Relaxed surfaces of GaCo5Mn6 (P3m1)

Miller indices refer to the conventional cell with roughly a = 4.1 Å, c = 10.1 Å. A slab's termination, or an adsorbate's site, needn't be the most stable one. Unless it was free, the lattice is the bulk crystal's, which may come from another functional.

A (0001) slab (10 Co, 2 Ga and 12 Mn atoms, net moment 39.8 μB), relaxed in r2SCAN with the first 12 atoms held:
24
Lattice="4.0678 0 0 -2.0339 3.5228 0 0 0 33.4261" pbc="T T F"
Co 0 2.349 12.119
Mn 2.034 1.174 13.022
Co 0 0 13.784
Mn 0 2.349 14.63
Co 2.034 1.174 15.439
Ga 0 0 16.281
Co 0 2.349 17.145
Mn 2.034 1.174 17.893
Co 0 0 18.832
Mn 0 2.349 19.564
Mn 2.034 1.174 20.468
Mn 0 0 21.379
Co 0 2.349 7.225
Mn 2.034 1.174 7.952
Co 0 0 8.78
Mn 0 2.349 9.561
Mn 2.034 1.174 10.481
Mn 0 0 11.362
Co 0 2.349 22.151
Mn 2.034 1.174 23.057
Co 0 0 23.802
Mn 0 2.349 24.657
Co 2.034 1.174 25.581
Ga 0 0 26.172

A (0001) slab (10 Co, 2 Ga and 12 Mn atoms, net moment 40.1 μB), relaxed in r2SCAN with the first 12 atoms held:
24
Lattice="4.0678 0 0 -2.0339 3.5228 0 0 0 33.448" pbc="T T F"
Mn 0 0 12.238
Co 0 2.349 12.983
Mn 2.034 1.174 13.886
Co 0 0 14.648
Mn 0 2.349 15.495
Co 2.034 1.174 16.303
Ga 0 0 17.145
Co 0 2.349 18.009
Mn 2.034 1.174 18.758
Co 0 0 19.696
Mn 0 2.349 20.428
Mn 2.034 1.174 21.333
Ga 0 0 7.288
Co 0 2.349 7.906
Mn 2.034 1.174 8.701
Co 0 0 9.695
Mn 0 2.349 10.412
Mn 2.034 1.174 11.314
Mn 0 0 22.263
Co 0 2.349 22.971
Mn 2.034 1.174 23.895
Co 0 0 24.752
Mn 0 2.349 25.414
Co 2.034 1.174 26.218

A (01-14) slab (25 Co, 5 Ga and 30 Mn atoms, net moment 103 μB), relaxed in r2SCAN with the first 12 atoms held:
60
Lattice="4.0678 0 0 0 17.2821 0 0 0 22.5608" pbc="T T F"
Mn 0 0.019 11.235
Mn 0 14.432 11.219
Co 2.034 1.418 11.293
Mn 0 2.866 11.283
Co 2.034 4.291 11.304
Ga 0 5.736 11.297
Co 2.034 7.194 11.272
Mn 0 8.585 11.342
Co 2.034 10.085 11.256
Mn 0 11.467 11.339
Mn 2.034 12.948 11.282
Co 2.034 15.821 11.292
Mn 0 8.626 7.101
Mn 0 11.533 7.127
Co 2.034 1.406 7.206
Co 2.034 4.271 7.163
Mn 2.034 7.15 7.152
Co 2.034 10.065 7.221
Co 2.034 12.994 7.169
Co 2.034 15.918 7.177
Ga 0 0.022 7.274
Mn 0 2.815 7.31
Mn 0 5.701 7.277
Mn 0 14.473 7.265
Co 0 4.307 9.239
Co 0 7.202 9.203
Mn 2.034 11.555 9.152
Co 0 12.948 9.238
Mn 2.034 14.449 9.164
Mn 2.034 0.012 9.25
Co 0 1.427 9.283
Ga 2.034 2.856 9.276
Mn 2.034 5.703 9.274
Mn 2.034 8.566 9.262
Mn 0 10.052 9.256
Co 0 15.853 9.262
Mn 2.034 0.034 13.3
Co 0 1.406 13.344
Mn 2.034 2.889 13.301
Co 0 4.291 13.335
Mn 2.034 5.741 13.337
Co 0 7.171 13.35
Ga 2.034 8.615 13.32
Co 0 10.066 13.286
Co 0 12.951 13.289
Mn 0 15.824 13.326
Mn 2.034 11.439 13.373
Mn 2.034 14.337 13.403
Mn 0 2.881 15.283
Mn 0 5.748 15.283
Mn 0 8.664 15.273
Ga 0 11.477 15.304
Mn 2.034 1.445 15.404
Co 2.034 4.313 15.407
Co 2.034 7.193 15.403
Co 2.034 10.087 15.41
Co 2.034 12.855 15.354
Mn 0 14.29 15.426
Co 2.034 15.8 15.359
Mn 0 17.256 15.463

A (11-20) slab (30 Co, 6 Ga and 36 Mn atoms, net moment 122.6 μB), relaxed in r2SCAN:
72
Lattice="7.0457 0 0 0 10.0052 0 0 0 24.4495" pbc="T T F"
Mn 4.704 4.154 7.014
Co 2.308 0.816 7.116
Co 7.041 2.488 7.108
Mn 2.335 3.272 7.089
Mn 0.015 5.083 7.063
Co 2.37 5.839 7.07
Co 0 7.573 7.125
Co 4.74 9.155 7.1
Ga 7.03 0.021 7.227
Mn 4.669 1.585 7.215
Mn 4.734 6.715 7.198
Mn 2.362 8.367 7.229
Mn 5.855 3.284 9.112
Mn 3.535 5.064 9.106
Co 5.895 5.822 9.148
Mn 1.183 6.717 9.144
Co 5.857 0.855 9.209
Mn 1.164 1.603 9.171
Co 3.498 2.533 9.158
Mn 1.17 4.173 9.155
Co 3.531 7.49 9.179
Mn 5.878 8.344 9.181
Co 1.18 9.147 9.196
Ga 3.525 9.994 9.194
Co 2.332 0.849 11.209
Mn 4.676 1.606 11.224
Co 7.026 2.544 11.194
Mn 2.338 3.273 11.211
Mn 4.693 4.169 11.186
Mn 7.044 5.077 11.212
Co 2.358 5.817 11.189
Mn 4.709 6.716 11.212
Co 0.011 7.486 11.203
Mn 2.356 8.33 11.224
Co 4.703 9.143 11.207
Ga 7.042 9.992 11.225
Co 5.855 0.849 13.24
Mn 1.153 1.606 13.226
Mn 5.861 3.273 13.239
Mn 3.522 5.077 13.237
Mn 1.186 6.716 13.237
Co 3.533 7.486 13.247
Mn 5.879 8.33 13.226
Co 1.18 9.143 13.242
Ga 3.519 9.992 13.225
Co 3.503 2.544 13.256
Mn 1.171 4.169 13.264
Co 5.881 5.817 13.261
Co 2.334 0.855 15.241
Mn 4.687 1.603 15.278
Co 7.021 2.533 15.291
Mn 2.332 3.284 15.337
Mn 4.693 4.173 15.294
Mn 0.012 5.064 15.344
Co 2.373 5.822 15.301
Mn 4.706 6.717 15.306
Co 0.008 7.49 15.271
Mn 2.355 8.344 15.268
Co 4.703 9.147 15.254
Ga 0.002 9.994 15.256
Ga 3.507 0.021 17.223
Mn 1.146 1.585 17.235
Mn 5.885 8.367 17.221
Co 5.831 0.816 17.333
Co 3.518 2.488 17.341
Mn 1.212 6.715 17.252
Co 3.523 7.573 17.325
Co 1.217 9.155 17.35
Mn 5.858 3.272 17.361
Mn 1.181 4.154 17.436
Mn 3.537 5.083 17.387
Co 5.893 5.839 17.38

A (10-12) slab (20 Co, 4 Ga and 24 Mn atoms, net moment 82.6 μB), relaxed in r2SCAN with the first 24 atoms held:
48
Lattice="4.0678 0 0 0 12.237 0 0 0 24.4215" pbc="T T F"
Mn 2.034 10.162 10.02
Mn 0 12.204 10.022
Mn 2.034 2.128 10.107
Mn 0 4.151 10.096
Mn 2.034 6.142 10.062
Ga 0 8.168 10.052
Mn 2.034 0.031 11.503
Co 0 2.06 11.496
Co 2.034 4.098 11.495
Co 0 6.127 11.487
Co 2.034 8.198 11.51
Co 0 10.254 11.521
Mn 0 4.114 12.942
Ga 2.034 6.14 12.932
Mn 0 8.134 12.901
Mn 2.034 10.176 12.902
Mn 0 0.099 12.987
Mn 2.034 2.123 12.976
Co 2.034 0.032 14.376
Co 0 2.07 14.375
Co 2.034 4.099 14.368
Co 0 6.17 14.39
Co 2.034 8.225 14.401
Mn 0 10.239 14.383
Mn 2.034 2.082 7.018
Mn 0 4.205 7.13
Mn 0 12.11 7.114
Mn 2.034 6.139 7.184
Mn 0 8.191 7.204
Ga 2.034 10.187 7.299
Co 2.034 0.063 8.565
Mn 0 2.061 8.605
Co 2.034 4.072 8.564
Co 0 6.133 8.582
Co 2.034 8.15 8.586
Co 0 10.215 8.625
Ga 0 4.072 15.736
Mn 2.034 2.111 15.789
Mn 2.034 6.15 15.753
Mn 0 0.06 15.859
Mn 0 8.127 15.892
Mn 2.034 10.281 15.958
Co 0 5.95 17.232
Co 2.034 0.281 17.299
Co 0 1.937 17.287
Co 2.034 4.254 17.339
Co 0 10.261 17.291
Mn 2.034 8.099 17.486

A (10-11) slab (20 Co, 4 Ga and 24 Mn atoms, net moment 82.6 μB), relaxed in r2SCAN with the first 18 atoms held:
48
Lattice="4.0678 0 0 2.0339 10.6073 0 0 0 27.2741" pbc="T T F"
Mn 4.068 6.306 11.297
Co 4.068 0.052 11.585
Mn 2.034 4.399 11.87
Co 4.068 8.678 12.132
Mn 4.068 2.454 12.431
Co 2.034 6.678 12.673
Mn 2.034 0.352 12.936
Co 4.068 4.728 13.231
Mn 2.034 8.994 13.488
Co 2.034 2.767 13.786
Ga 4.068 7.083 14.06
Mn 4.068 0.816 14.344
Mn 2.034 5.136 14.62
Co 4.068 9.489 14.908
Mn 4.068 3.229 15.193
Co 2.034 7.508 15.455
Mn 2.034 1.284 15.754
Co 4.068 5.508 15.996
Co 2.034 4.98 7.119
Mn 4.068 3.066 7.515
Ga 4.068 9.298 7.547
Mn 2.034 7.496 7.988
Co 2.034 1.087 8.294
Mn 4.068 5.493 8.546
Co 2.034 10.009 8.632
Mn 2.034 3.57 9.051
Co 4.068 7.805 9.355
Mn 4.068 1.584 9.614
Co 2.034 5.893 9.879
Mn 4.068 10.16 10.184
Co 4.068 3.936 10.462
Ga 2.034 8.269 10.745
Mn 2.034 1.989 11.025
Mn 2.034 9.784 16.282
Co 2.034 3.568 16.549
Mn 4.068 7.816 16.848
Co 4.068 1.581 17.2
Ga 2.034 5.976 17.354
Mn 4.068 10.251 17.708
Mn 4.068 3.969 17.777
Co 2.034 8.343 18.322
Mn 2.034 2.142 18.62
Co 4.068 6.138 18.93
Mn 4.068 0.093 19.276
Co 2.034 4.454 19.364
Mn 4.068 8.579 19.694
Co 4.068 3.301 19.968
Mn 2.034 6.769 20.235

A (01-13) slab (25 Co, 5 Ga and 30 Mn atoms, net moment 101.1 μB), relaxed in r2SCAN with the first 22 atoms held:
60
Lattice="4.0678 0 0 -2.0339 14.5532 0 0 0 26.1357" pbc="T T F"
Mn 2.034 3.099 11.016
Mn 0 4.574 11.166
Mn 2.034 6.053 11.312
Co 0 7.417 11.579
Mn 2.034 8.891 11.73
Co 0 10.268 11.984
Mn 2.034 11.703 12.176
Co 0 13.111 12.397
Ga 2.034 14.543 12.592
Co 2.034 1.436 12.772
Mn 0 2.804 13.036
Co 2.034 4.302 13.162
Mn 0 5.658 13.437
Mn 2.034 7.132 13.588
Mn 0 8.611 13.734
Co 2.034 9.976 14
Mn 0 11.449 14.152
Co 2.034 12.826 14.406
Mn 0 14.261 14.598
Co 0 1.116 14.819
Ga 2.034 2.548 15.014
Co 0 3.995 15.194
Co 0 5.231 7.208
Mn 2.034 6.631 7.428
Co 0 8.085 7.538
Ga 2.034 9.446 7.813
Co 0 10.834 7.926
Mn 2.034 12.214 8.235
Co 0 13.681 8.293
Mn 0 0.529 8.595
Mn 2.034 2.014 8.703
Mn 0 3.472 8.886
Co 2.034 4.85 9.12
Mn 0 6.343 9.293
Co 2.034 7.736 9.583
Mn 0 9.164 9.764
Co 2.034 10.564 9.995
Ga 0 11.977 10.182
Co 2.034 13.426 10.351
Mn 2.034 0.252 10.579
Co 0 1.747 10.724
Mn 2.034 5.35 15.432
Co 0 6.853 15.57
Mn 2.034 8.213 15.885
Mn 0 9.694 16.028
Mn 2.034 11.179 16.197
Co 0 12.537 16.434
Mn 2.034 14.006 16.596
Co 2.034 0.853 16.828
Mn 0 2.27 16.997
Co 2.034 3.758 17.25
Ga 0 5.099 17.393
Co 2.034 6.462 17.594
Mn 0 7.84 17.865
Co 2.034 9.377 18.052
Mn 0 10.85 18.302
Mn 2.034 12.287 18.477
Mn 0 13.742 18.577
Co 0 0.534 18.846
Mn 2.034 1.991 18.992

A (10-13) slab (25 Co, 5 Ga and 30 Mn atoms, net moment 101.7 μB), relaxed in r2SCAN with the first 22 atoms held:
60
Lattice="4.0678 0 0 2.0339 14.5532 0 0 0 26.2349" pbc="T T F"
Mn 4.068 11.388 10.913
Co 4.068 5.151 11.157
Mn 2.034 13.389 11.318
Co 2.034 7.142 11.552
Mn 2.034 0.936 11.829
Co 4.068 9.168 11.984
Mn 4.068 2.922 12.219
Co 2.034 11.18 12.401
Mn 2.034 4.881 12.579
Mn 4.068 13.158 12.783
Ga 4.068 6.868 12.971
Co 4.068 0.595 13.177
Mn 2.034 8.829 13.334
Co 2.034 2.593 13.579
Mn 4.068 10.831 13.74
Co 4.068 4.583 13.974
Mn 2.034 12.931 14.251
Co 2.034 6.609 14.406
Mn 2.034 0.364 14.64
Co 4.068 8.622 14.823
Mn 4.068 2.322 15.001
Mn 2.034 10.6 15.204
Co 2.034 0.008 7.205
Mn 4.068 8.065 7.302
Co 4.068 1.596 7.57
Mn 2.034 3.841 7.73
Mn 2.034 9.996 7.758
Ga 4.068 12.016 8.184
Co 4.068 5.8 8.375
Mn 2.034 13.882 8.474
Co 2.034 7.605 8.66
Mn 2.034 1.519 8.934
Co 4.068 9.716 9.087
Mn 4.068 3.532 9.324
Co 2.034 11.696 9.566
Mn 2.034 5.442 9.779
Co 4.068 13.761 9.973
Mn 4.068 7.437 10.157
Mn 4.068 1.176 10.362
Ga 2.034 9.405 10.56
Co 2.034 3.169 10.769
Ga 2.034 4.322 15.395
Co 4.068 12.582 15.59
Mn 4.068 6.269 15.775
Co 4.068 0.032 15.997
Mn 2.034 8.27 16.2
Co 2.034 2.04 16.393
Mn 4.068 10.368 16.727
Co 4.068 4.013 16.863
Mn 2.034 12.322 17.031
Co 2.034 6.026 17.311
Mn 4.068 14.351 17.392
Mn 4.068 8.028 17.662
Ga 4.068 1.735 17.764
Co 2.034 9.993 18.056
Mn 2.034 3.69 18.211
Co 4.068 12.224 18.46
Mn 4.068 5.606 18.666
Co 2.034 13.829 18.767
Mn 2.034 7.59 19.176

A (11-21) slab (30 Co, 6 Ga and 36 Mn atoms, net moment 124.7 μB), relaxed in r2SCAN with the first 26 atoms held:
72
Lattice="7.0457 0 0 3.5228 10.2098 0 0 0 26.0711" pbc="T T F"
Co 8.22 8.559 10.958
Ga 3.523 9.385 11.126
Co 2.349 0.022 11.298
Mn 4.697 0.755 11.448
Co 7.046 1.675 11.634
Mn 2.349 2.392 11.78
Mn 4.697 3.278 11.96
Mn 7.046 4.171 12.142
Co 2.349 4.901 12.29
Mn 4.697 5.786 12.47
Co 7.046 6.532 12.622
Mn 9.394 7.362 12.791
Co 4.697 8.154 12.952
Ga 7.046 8.979 13.119
Co 9.394 9.826 13.292
Mn 1.174 0.35 13.441
Co 3.523 1.269 13.628
Mn 5.871 1.987 13.773
Mn 1.174 2.873 13.954
Mn 3.523 3.766 14.135
Co 5.871 4.495 14.283
Mn 8.22 5.38 14.463
Co 3.523 6.127 14.615
Mn 5.871 6.957 14.784
Co 8.22 7.749 14.945
Ga 3.523 8.574 15.113
Ga 10.455 10.117 7.29
Co 2.181 0.63 7.423
Mn 4.619 1.421 7.488
Co 6.992 2.379 7.609
Mn 2.313 3.123 7.689
Mn 4.683 4.04 7.842
Mn 7.048 4.97 8.072
Co 2.366 5.703 8.229
Mn 4.727 6.571 8.489
Co 7.054 7.404 8.615
Mn 9.426 8.179 8.851
Co 4.781 8.987 8.906
Ga 7.059 9.809 9.216
Co 5.841 0.418 9.334
Mn 1.147 1.171 9.487
Co 3.497 2.065 9.611
Mn 5.849 2.819 9.733
Mn 8.22 3.683 9.936
Mn 3.532 4.57 10.074
Co 5.89 5.303 10.261
Mn 8.229 6.187 10.433
Co 3.534 6.932 10.614
Mn 5.885 7.763 10.801
Co 5.854 9.428 15.298
Mn 8.206 10.156 15.455
Co 7.026 0.861 15.666
Mn 2.34 1.587 15.84
Mn 4.71 2.465 16.001
Mn 7.075 3.352 16.202
Co 2.392 4.089 16.314
Mn 4.744 4.973 16.478
Co 7.074 5.765 16.628
Mn 2.34 6.519 16.624
Co 4.615 7.327 17.108
Ga 7.01 8.214 17.073
Co 9.375 8.911 17.291
Mn 4.669 9.779 17.441
Co 3.527 0.443 17.663
Mn 5.889 1.131 17.874
Mn 1.21 2.096 18.071
Mn 3.586 3.05 18.259
Co 5.975 3.762 18.369
Mn 8.362 4.685 18.462
Co 3.643 5.704 18.523
Mn 6.112 6.301 18.793
Co 8.73 7.234 18.797

A (01-12) slab (20 Co, 4 Ga and 24 Mn atoms, net moment 81.7 μB), relaxed in r2SCAN with the first 18 atoms held:
48
Lattice="4.0678 0 0 0 12.237 0 0 0 25.7751" pbc="T T F"
Mn 0 4.764 10.972
Co 2.034 10.86 10.988
Mn 2.034 6.184 11.408
Ga 0 12.225 11.463
Co 2.034 1.37 11.925
Co 0 7.469 11.939
Mn 2.034 8.884 12.379
Mn 0 2.658 12.455
Co 2.034 4.102 12.874
Co 0 10.183 12.901
Mn 0 5.376 13.413
Mn 2.034 11.551 13.373
Co 0 0.651 13.868
Mn 2.034 6.792 13.852
Ga 2.034 2.016 14.343
Mn 0 8.213 14.288
Co 0 3.399 14.806
Co 2.034 9.498 14.82
Co 0 6.214 7.219
Mn 0 1.232 7.619
Mn 2.034 7.537 7.708
Mn 2.034 2.784 8.109
Co 0 8.947 8.114
Mn 0 4.142 8.501
Ga 2.034 10.204 8.625
Co 2.034 5.45 9.014
Co 0 11.459 9.041
Mn 2.034 0.623 9.54
Mn 0 6.873 9.486
Co 0 2.062 9.95
Co 2.034 8.174 10.046
Mn 2.034 3.352 10.51
Mn 0 9.513 10.533
Mn 2.034 4.676 15.311
Mn 0 10.909 15.271
Co 0 6.114 15.734
Co 2.034 12.23 15.78
Mn 0 1.342 16.242
Mn 2.034 7.392 16.318
Co 2.034 2.747 16.784
Mn 0 8.84 16.825
Ga 0 4.036 17.179
Mn 2.034 10.258 17.152
Co 2.034 5.323 17.654
Co 0 11.506 17.682
Mn 2.034 0.647 18.145
Mn 0 6.624 18.162
Co 2.034 8.128 18.571
